Relaxed surfaces of PdNb3 (Pm-3n)

Miller indices refer to the conventional cell with roughly a = 5.1 Å. A slab's termination, or an adsorbate's site, needn't be the most stable one. Unless it was free, the lattice is the bulk crystal's, which may come from another functional.

A (100) slab (18 Nb and 6 Pd atoms), relaxed in r2SCAN with the first 8 atoms held:
24
Lattice="5.1743 0 0 0 5.1743 0 0 0 29.0094" pbc="T T F"
Nb 0 2.587 12.564
Pd 0 0 13.858
Nb 2.587 1.294 13.858
Nb 2.587 3.881 13.858
Nb 0 2.587 15.151
Nb 1.294 0 16.445
Nb 3.881 0 16.445
Pd 2.587 2.587 16.445
Nb 0 2.587 7.539
Pd 0 0 8.558
Nb 2.587 1.339 8.759
Nb 2.587 3.835 8.759
Nb 0 2.587 9.968
Nb 1.302 0 11.229
Nb 3.873 0 11.229
Pd 2.587 2.587 11.332
Nb 0 2.587 17.756
Pd 0 0 18.982
Nb 2.587 1.281 19.004
Nb 2.587 3.893 19.004
Nb 0 2.587 20.489
Nb 1.242 0 21.458
Nb 3.933 0 21.458
Pd 2.587 2.587 21.474

A (100) slab (36 Nb and 12 Pd atoms), relaxed in r2SCAN:
48
Lattice="7.3176 0 0 0 7.3176 0 0 0 30.3029" pbc="T T F"
Nb 1.829 1.829 7.604
Pd 0.095 0.095 8.732
Pd 3.564 3.564 8.732
Nb 4.616 0.827 8.773
Nb 6.36 2.832 8.773
Nb 0.827 4.616 8.773
Nb 2.832 6.36 8.773
Nb 5.488 5.488 9.827
Nb 1.829 1.829 10.017
Pd 3.618 0.041 11.306
Nb 6.353 0.879 11.263
Nb 4.623 2.78 11.263
Pd 0.041 3.618 11.306
Nb 2.78 4.623 11.263
Nb 0.879 6.353 11.263
Nb 5.488 5.488 12.549
Nb 1.829 1.829 12.574
Pd 0.004 0.004 13.853
Nb 4.574 0.914 13.861
Nb 6.402 2.745 13.861
Pd 3.655 3.655 13.853
Nb 0.914 4.574 13.861
Nb 2.745 6.402 13.861
Nb 5.488 5.488 15.1
Nb 1.829 1.829 15.203
Nb 6.404 0.916 16.442
Nb 4.572 2.743 16.442
Pd 7.314 3.663 16.449
Nb 2.743 4.572 16.442
Nb 0.916 6.404 16.442
Pd 3.663 7.314 16.449
Nb 5.488 5.488 17.729
Nb 1.829 1.829 17.754
Nb 4.538 0.964 19.04
Nb 6.438 2.694 19.04
Pd 3.7 3.7 18.997
Nb 0.964 4.538 19.04
Nb 2.694 6.438 19.04
Pd 7.277 7.277 18.997
Nb 5.488 5.488 20.286
Nb 1.829 1.829 20.476
Nb 6.491 0.958 21.53
Nb 4.485 2.701 21.53
Nb 2.701 4.485 21.53
Nb 0.958 6.491 21.53
Pd 7.222 3.754 21.57
Pd 3.754 7.222 21.57
Nb 5.488 5.488 22.698

A (111) slab (48 Nb and 16 Pd atoms), relaxed in r2SCAN:
64
Lattice="7.3176 0 0 0 12.6744 0 0 0 26.7296" pbc="T T F"
Pd 7.311 12.671 7.74
Nb 3.018 0.516 8.317
Nb 5.368 2.318 8.316
Nb 2.619 3.389 8.328
Nb 6.708 6.924 8.332
Nb 1.617 8.723 8.323
Nb 6.276 9.823 8.314
Pd 7.302 4.254 8.868
Pd 3.671 10.527 8.878
Nb 4.499 4.697 9.622
Nb 1.826 6.428 9.614
Nb 4.644 7.879 9.615
Nb 5.44 0.081 9.653
Nb 1.019 1.578 9.65
Nb 0.863 11.015 9.65
Pd 3.678 2.105 10.572
Pd 7.298 8.458 10.588
Nb 6.392 2.665 11.077
Nb 1.835 4.224 11.06
Nb 6.412 5.817 11.06
Nb 2.734 8.968 11.071
Nb 5.474 10.538 11.087
Nb 2.762 12.142 11.088
Pd 3.666 6.339 11.893
Pd 7.309 12.671 11.877
Nb 4.589 0.484 12.645
Nb 1.789 2.12 12.619
Nb 4.595 3.737 12.62
Nb 0.94 6.828 12.612
Nb 5.434 8.446 12.632
Nb 0.944 10.073 12.633
Pd 0.005 4.234 13.356
Pd 3.654 10.552 13.374
Nb 6.387 1.629 14.085
Nb 2.715 4.714 14.097
Nb 5.542 6.341 14.097
Nb 2.719 7.959 14.118
Nb 6.382 11.05 14.11
Nb 1.87 12.667 14.11
Pd 7.31 8.448 14.836
Pd 3.668 2.116 14.852
Nb 0.897 2.644 15.641
Nb 5.503 4.249 15.642
Nb 0.925 5.818 15.659
Nb 4.564 8.97 15.669
Nb 1.824 10.563 15.669
Nb 4.585 12.122 15.652
Pd 3.679 6.329 16.141
Pd 7.299 0.008 16.158
Nb 2.64 0.535 17.079
Nb 5.536 2.032 17.076
Nb 2.795 3.771 17.079
Nb 6.333 6.908 17.115
Nb 1.833 8.359 17.115
Nb 6.477 10.09 17.108
Pd 7.306 4.26 17.851
Pd 3.674 10.533 17.862
Nb 0.641 1.596 18.413
Nb 4.7 4.964 18.416
Nb 2.041 6.063 18.407
Nb 4.268 7.863 18.398
Nb 1.04 11.398 18.401
Nb 5.609 12.469 18.414
Pd 3.665 2.116 18.989

A (211) slab (30 Nb and 10 Pd atoms), relaxed in r2SCAN:
40
Lattice="7.3176 0 0 0 8.9622 0 0 0 24.2858" pbc="T T F"
Nb 2.614 3.925 7.651
Nb 4.704 8.406 7.651
Nb 1.971 0.579 7.987
Nb 5.347 5.06 7.987
Pd 7.268 2.895 8.062
Pd 0.05 7.376 8.062
Nb 4.407 2.254 8.469
Nb 2.911 6.736 8.469
Nb 6.372 0.732 9.475
Nb 0.945 5.213 9.475
Nb 1.86 2.193 10.008
Nb 5.458 6.674 10.008
Pd 3.657 4.46 10.166
Pd 3.66 8.941 10.166
Nb 6.37 3.76 10.543
Nb 0.947 8.241 10.543
Nb 4.582 2.212 11.576
Nb 2.736 6.693 11.576
Pd 0 1.494 12.143
Nb 1.751 3.734 12.143
Pd 0 5.975 12.143
Nb 5.566 8.215 12.143
Nb 2.736 0.775 12.71
Nb 4.582 5.256 12.71
Nb 6.37 3.708 13.743
Nb 0.947 8.189 13.743
Pd 3.657 3.009 14.12
Pd 3.66 7.49 14.12
Nb 5.458 0.794 14.278
Nb 1.86 5.275 14.278
Nb 0.945 2.255 14.811
Nb 6.372 6.736 14.811
Nb 2.911 0.733 15.817
Nb 4.407 5.214 15.817
Pd 0.05 0.093 16.224
Pd 7.268 4.574 16.224
Nb 5.347 2.408 16.299
Nb 1.971 6.889 16.299
Nb 2.614 3.543 16.635
Nb 4.704 8.024 16.635

A (210) slab (60 Nb and 20 Pd atoms), relaxed in r2SCAN:
80
Lattice="5.1743 0 0 0 23.1402 0 0 0 26.3501" pbc="T T F"
Pd 0 23.067 7.583
Nb 0 4.674 8.2
Nb 0 16.245 8.233
Nb 2.587 0.44 8.545
Pd 2.587 3.395 8.602
Nb 2.587 11.976 8.599
Pd 2.587 14.932 8.594
Nb 2.587 6.299 8.686
Nb 2.587 17.848 8.678
Nb 1.349 20.823 8.739
Nb 3.826 20.823 8.739
Nb 1.355 9.293 8.755
Nb 3.819 9.293 8.755
Nb 0 2.375 9.117
Nb 0 13.924 9.125
Pd 0 7.015 9.586
Pd 0 18.577 9.599
Nb 0 11.568 10.155
Nb 0 0.037 10.279
Nb 2.587 1.654 10.811
Nb 1.292 4.66 10.84
Nb 3.882 4.66 10.84
Nb 2.587 13.212 10.82
Nb 1.292 16.205 10.85
Nb 3.882 16.205 10.85
Nb 2.587 7.528 10.886
Nb 2.587 19.08 10.882
Pd 2.587 10.416 11.003
Pd 2.587 21.977 10.959
Nb 0 9.264 11.484
Nb 0 20.829 11.479
Pd 0 2.331 11.976
Pd 0 13.856 11.972
Nb 0 6.92 12.546
Nb 0 18.494 12.555
Nb 2.587 2.93 13.085
Nb 2.587 14.488 13.109
Nb 1.287 -0.001 13.171
Nb 3.888 -0.001 13.171
Pd 2.587 5.785 13.175
Nb 1.287 11.571 13.179
Nb 3.888 11.571 13.179
Pd 2.587 17.355 13.175
Nb 2.587 20.222 13.241
Nb 2.587 8.641 13.266
Nb 0 4.65 13.804
Nb 0 16.217 13.795
Pd 0 9.239 14.375
Pd 0 20.855 14.378
Nb 0 2.306 14.866
Nb 0 13.881 14.871
Pd 2.587 1.155 15.347
Pd 2.587 12.733 15.391
Nb 2.587 4.042 15.464
Nb 1.292 6.91 15.51
Nb 3.882 6.91 15.51
Nb 2.587 9.916 15.539
Nb 2.587 15.631 15.468
Nb 1.292 18.506 15.5
Nb 3.882 18.506 15.5
Nb 2.587 21.498 15.53
Nb 0 11.533 16.071
Nb 0 0.003 16.195
Pd 0 4.555 16.765
Pd 0 16.133 16.751
Nb 0 9.195 17.233
Nb 0 20.786 17.225
Nb 1.355 2.277 17.596
Nb 3.819 2.277 17.596
Nb 1.349 13.888 17.611
Nb 3.826 13.888 17.611
Nb 2.587 5.271 17.664
Pd 2.587 8.175 17.749
Nb 2.587 16.862 17.672
Nb 2.587 11.13 17.805
Pd 2.587 19.778 17.756
Nb 2.587 22.734 17.751
Nb 0 6.896 18.15
Nb 0 18.466 18.117
Pd 0 11.644 18.767

A (110) slab (18 Nb and 6 Pd atoms), relaxed in r2SCAN with the first 8 atoms held:
24
Lattice="5.1743 0 0 0 7.3176 0 0 0 24.8417" pbc="T T F"
Pd 0 0 11.049
Pd 2.587 3.659 11.049
Nb 2.587 0.915 11.963
Nb 0 2.744 11.963
Nb 1.294 5.488 12.878
Nb 3.881 5.488 12.878
Nb 0 0.915 13.793
Nb 2.587 2.744 13.793
Pd 0 3.793 7.593
Pd 2.587 7.183 7.593
Nb 2.587 4.397 8.36
Nb 0 6.58 8.36
Nb 1.294 1.829 9.243
Nb 3.881 1.829 9.243
Nb 0 4.656 10.134
Nb 2.587 6.321 10.134
Pd 0 3.712 14.607
Pd 2.587 7.264 14.607
Nb 2.587 4.578 15.759
Nb 0 6.398 15.759
Nb 1.294 1.829 16.44
Nb 3.881 1.829 16.44
Nb 0 4.287 17.201
Nb 2.587 6.689 17.201

A (321) slab (48 Nb and 16 Pd atoms), relaxed in r2SCAN:
64
Lattice="8.9622 0 0 2.9874 11.1778 0 0 0 25.1517" pbc="T T F"
Nb 3.475 1.695 7.635
Pd 1.258 3.269 7.847
Nb 2.454 5.804 7.926
Nb 8.312 10.064 7.858
Nb 0.927 0.408 7.979
Pd 5.88 3.239 7.987
Nb 8.129 5.063 8.105
Nb 6.829 7.76 8.193
Nb 3.656 8.376 8.748
Nb 5.266 5.882 8.838
Nb 9.731 7.466 9.035
Pd 5.893 10.265 8.975
Nb 8.192 1.969 9.138
Pd 10.627 10.374 9.066
Nb 5.141 0.974 9.473
Nb 3.665 3.865 9.501
Nb 2.219 1.765 10.189
Nb 9.652 4.663 10.151
Nb 8.252 9.166 10.447
Nb 6.788 3.587 10.528
Pd 2.975 6.407 10.617
Pd 7.445 6.391 10.571
Nb 5.211 8.189 10.819
Nb 3.774 10.923 10.894
Nb 6.723 0.572 11.517
Nb 11.169 8.978 11.503
Nb 6.695 10.811 11.827
Pd 4.513 2.44 11.86
Pd 8.959 2.374 11.862
Nb 5.211 5.198 11.871
Nb 2.241 4.13 12.236
Nb 9.699 6.984 12.187
Nb 6.721 7.847 12.916
Nb 8.225 4.993 12.965
Nb 2.267 1.165 13.325
Nb 3.751 6.778 13.281
Pd 4.449 9.536 13.291
Pd 8.965 9.602 13.29
Nb 8.214 0.226 13.635
Nb 6.756 2.998 13.649
Nb 5.188 1.054 14.257
Nb 3.751 3.787 14.332
Pd 5.987 5.569 14.535
Pd 1.517 5.585 14.581
Nb 11.136 8.389 14.624
Nb 9.672 2.81 14.705
Nb 8.272 7.313 15.001
Nb 6.743 10.211 14.962
Nb 5.297 8.111 15.651
Nb 3.821 11.002 15.679
Nb 9.732 10.008 16.014
Pd 7.297 1.603 16.085
Nb 8.193 4.51 16.116
Pd 3.069 1.711 16.177
Nb 3.696 6.094 16.313
Nb 5.306 3.6 16.403
Nb 2.133 4.216 16.959
Nb 9.795 6.913 17.047
Nb 5.048 0.391 17.173
Nb 6.508 6.173 17.226
Pd 3.082 8.737 17.165
Nb 0.65 1.912 17.293
Pd 7.704 8.707 17.305
Nb 5.487 10.281 17.517

A (221) slab (72 Nb and 24 Pd atoms), relaxed in r2SCAN:
96
Lattice="11.5701 0 0 -4.628 13.8841 0 0 0 25.1286" pbc="T T F"
Nb 1.78 1.2 7.554
Nb 7.398 1.191 7.738
Pd 4.592 1.546 7.655
Nb -3.704 12.472 8.054
Nb 10.614 0.713 8.311
Nb 3.356 4.123 8.311
Nb -1.447 5.254 8.288
Pd 3.688 12.69 8.415
Pd 5.732 5.787 8.469
Nb 7.823 7.669 8.5
Nb 1.2 11.294 8.47
Nb 1.11 6.107 8.827
Nb -1.232 13.042 8.787
Nb 0.701 3.041 9.05
Pd 9.202 2.935 9.071
Nb 6.434 3.045 9.124
Nb -1.521 10.07 9.102
Pd 7.076 10.107 9.111
Nb 4.252 9.947 9.208
Nb 3.4 6.877 9.544
Nb 1.154 13.815 9.635
Pd -1.174 7.486 9.797
Nb 1.225 9.14 9.911
Nb 3.436 2.164 9.983
Nb 8.108 5.637 9.978
Nb 5.84 12.607 10.027
Pd 1.191 0.438 10.168
Nb 5.72 7.792 10.438
Nb 8.112 0.724 10.516
Nb 5.187 4.546 10.82
Nb -0.572 4.633 10.77
Nb 2.914 11.485 10.85
Nb -2.832 11.598 10.823
Pd 2.321 4.604 10.902
Pd 0.005 11.555 10.952
Nb 10.429 1.588 11.265
Nb 8.102 8.503 11.271
Nb 1.121 7.151 11.588
Nb 5.793 10.594 11.639
Nb 3.541 0.166 11.702
Pd 5.803 1.913 11.679
Nb 8.11 3.683 11.7
Pd 3.409 8.847 11.727
Nb 1.144 2.366 12.142
Nb -1.126 9.264 12.091
Nb 4.006 6.2 12.523
Pd 6.87 6.198 12.515
Nb -1.776 6.253 12.508
Nb 1.776 13.031 12.621
Nb -4.006 13.084 12.606
Pd 4.701 13.085 12.614
Nb 3.484 3.033 12.987
Nb 1.126 10.019 13.038
Nb 8.088 1.716 13.429
Pd 10.395 3.487 13.45
Nb 1.087 5.233 13.427
Pd -3.409 10.437 13.402
Nb 5.777 8.69 13.49
Nb -1.121 12.132 13.541
Nb 5.769 3.811 13.864
Nb 3.468 10.78 13.857
Pd 2.307 0.795 14.227
Pd -0.005 7.728 14.176
Nb 11.011 0.854 14.309
Nb 2.832 7.686 14.305
Nb 8.656 7.798 14.279
Nb 5.2 0.767 14.358
Nb 8.086 4.676 14.613
Nb 5.85 11.492 14.691
Pd 3.437 4.961 14.961
Nb 1.192 3.236 15.146
Nb 5.73 6.677 15.102
Nb -1.225 10.144 15.218
Nb 3.462 13.646 15.15
Pd 1.174 11.797 15.332
Nb -1.154 5.469 15.493
Nb -3.4 12.407 15.585
Nb 7.318 9.337 15.92
Nb 9.764 2.354 16.005
Nb 1.521 9.214 16.027
Pd 4.494 9.176 16.018
Nb 3.927 2.359 16.079
Pd 6.996 2.464 16.058
Nb 1.232 6.242 16.342
Nb -1.11 13.176 16.302
Nb 3.747 11.615 16.629
Pd 7.883 6.593 16.714
Nb -1.2 7.989 16.658
Pd 5.838 13.497 16.66
Nb 6.075 0.145 16.84
Nb 1.272 1.276 16.818
Nb 5.584 4.686 16.817
Nb 3.704 6.811 17.075
Nb 8.8 4.208 17.391
Pd 0.036 3.853 17.474
Nb 2.848 4.2 17.575

A (310) slab (84 Nb and 28 Pd atoms), relaxed in r2SCAN:
112
Lattice="5.1743 0 0 0 32.7252 0 0 0 26.2338" pbc="T T F"
Nb 1.374 30.236 7.736
Nb 3.801 30.236 7.736
Nb 2.587 0.173 7.892
Nb 2.587 16.752 7.895
Nb 0 4.443 8.083
Nb 0 20.952 8.119
Pd 2.587 19.576 8.219
Pd 2.587 3.077 8.268
Pd 0 11.291 8.331
Pd 0 27.833 8.448
Nb 0 18.466 8.588
Nb 0 2.027 8.66
Nb 2.587 5.97 8.716
Nb 2.587 22.492 8.741
Nb 1.348 8.919 9.14
Nb 3.826 8.919 9.14
Nb 2.587 11.736 9.308
Nb 1.327 25.446 9.259
Nb 3.848 25.446 9.259
Nb 0 16.086 9.374
Nb 0 32.308 9.413
Nb 2.587 28.169 9.476
Pd 2.587 14.678 9.635
Pd 0 6.585 9.711
Pd 0 23.089 9.791
Pd 2.587 31.039 10.088
Nb 0 13.534 10.152
Nb 2.587 17.585 10.177
Nb 2.587 1.104 10.273
Nb 0 29.856 10.392
Nb 1.287 20.527 10.635
Nb 3.887 20.527 10.635
Nb 1.292 4.072 10.666
Nb 3.882 4.072 10.666
Nb 2.587 6.92 11.049
Nb 0 11.067 10.988
Nb 2.587 23.35 11.089
Nb 0 27.408 11.213
Pd 0 18.079 11.412
Pd 0 1.616 11.487
Pd 2.587 9.802 11.483
Nb 2.587 12.625 11.732
Pd 2.587 26.188 11.687
Nb 0 8.587 11.853
Nb 0 24.995 12.042
Nb 1.284 15.53 12.116
Nb 3.89 15.53 12.116
Nb 2.587 29.003 12.086
Nb 1.288 31.914 12.396
Nb 3.886 31.914 12.396
Nb 0 6.108 12.634
Nb 2.587 18.463 12.63
Nb 2.587 2.082 12.703
Nb 0 22.489 12.663
Pd 0 13.085 12.99
Pd 2.587 4.909 13.117
Pd 2.587 21.271 13.117
Pd 0 29.458 13.244
Nb 2.587 7.736 13.531
Nb 0 3.709 13.6
Nb 0 20.054 13.571
Nb 2.587 24.08 13.604
Nb 1.288 10.629 13.838
Nb 3.886 10.629 13.838
Nb 2.587 13.54 14.148
Nb 1.284 27.013 14.118
Nb 3.89 27.013 14.118
Nb 0 17.548 14.191
Nb 0 1.23 14.381
Pd 2.587 16.355 14.547
Nb 2.587 29.917 14.501
Pd 0 8.202 14.747
Pd 2.587 0.016 14.75
Pd 0 24.463 14.822
Nb 0 15.135 15.021
Nb 2.587 19.193 15.145
Nb 2.587 2.898 15.185
Nb 0 31.476 15.245
Nb 1.292 5.746 15.567
Nb 3.882 5.746 15.567
Nb 1.287 22.016 15.599
Nb 3.887 22.016 15.599
Nb 0 12.686 15.842
Nb 2.587 8.714 15.961
Pd 2.587 11.504 16.146
Nb 2.587 24.957 16.057
Nb 0 29.008 16.081
Pd 0 19.454 16.443
Pd 0 3.233 16.523
Pd 2.587 27.865 16.599
Nb 0 10.235 16.821
Nb 2.587 14.374 16.758
Nb 0 26.456 16.86
Nb 2.587 30.807 16.926
Nb 1.327 17.097 16.975
Nb 3.848 17.097 16.975
Nb 1.348 0.899 17.094
Nb 3.826 0.899 17.094
Nb 2.587 3.848 17.517
Nb 2.587 20.051 17.493
Nb 0 7.791 17.574
Nb 0 24.076 17.646
Pd 0 14.709 17.786
Pd 0 31.252 17.903
Pd 2.587 6.741 17.966
Pd 2.587 22.967 18.015
Nb 0 21.59 18.115
Nb 0 5.375 18.151
Nb 2.587 9.644 18.341
Nb 2.587 25.791 18.339
Nb 1.374 12.307 18.497
Nb 3.801 12.307 18.497
